Relaxed point defects in Cs2PbBr4 (I4/mmm)

Each is one defect in a periodic cell, named by the atoms that it adds and removes. Nearby atoms may have rearranged, and its site needn't be the most stable one. Unless it was free, the lattice is the bulk crystal's, which may come from another functional.

Se in place of one Br atom (Br31Cs16Pb8Se, charge -1), relaxed in r2SCAN:
56
Lattice="-11.8076 0 0 0 -11.8076 0 -5.9038 -5.9038 18.1966" pbc="T T T"
Pb -0.005 -11.617 0
Se -0.012 -8.857 0.025
Br -8.836 -5.859 0.023
Pb -5.898 -5.901 -0.001
Br -5.906 -2.953 0.004
Br -2.97 -0.058 0.038
Pb -5.909 -0.006 -0.002
Cs -9.004 -8.899 2.455
Cs -2.832 -8.847 2.452
Cs -2.797 -2.991 2.47
Cs -9.027 -2.941 2.469
Br -5.935 -11.816 3.009
Br -5.86 -5.876 3.009
Br -11.757 -11.875 3.063
Br -11.818 -5.804 3.061
Br -8.868 -8.855 6.091
Br -2.938 -8.857 6.09
Br -8.852 -2.954 6.1
Br -2.952 -2.949 6.098
Cs -5.907 -11.813 6.519
Cs -5.904 -5.899 6.517
Cs -11.804 -11.81 6.568
Cs -11.807 -5.9 6.562
Br -11.808 -14.76 9.104
Br -8.856 -11.808 9.097
Br -2.952 -11.808 9.098
Br -11.808 -8.856 9.104
Pb -8.857 -8.856 9.093
Br -5.904 -8.855 9.087
Pb -2.951 -8.856 9.091
Br -8.856 -5.904 9.097
Br -2.953 -5.904 9.094
Pb -8.856 -2.953 9.101
Br -5.904 -2.953 9.091
Pb -2.953 -2.952 9.099
Cs -5.902 -11.809 11.625
Cs -5.907 -5.903 11.627
Cs -11.809 -11.807 11.675
Cs -11.809 -5.905 11.675
Br -14.768 -14.763 12.1
Br -8.849 -14.759 12.102
Br -14.759 -8.853 12.092
Br -8.856 -8.858 12.094
Br -5.854 -11.783 15.126
Br -5.945 -5.93 15.13
Br -11.83 -11.766 15.185
Br -11.759 -5.943 15.184
Cs -8.7 -14.79 15.741
Cs -14.943 -14.729 15.736
Cs -14.893 -8.883 15.719
Cs -8.728 -8.828 15.721
Br -11.812 -14.761 18.191
Pb -17.706 -11.998 18.194
Br -8.868 -11.761 18.165
Br -5.908 -8.854 18.17
Br -14.748 -5.959 18.154
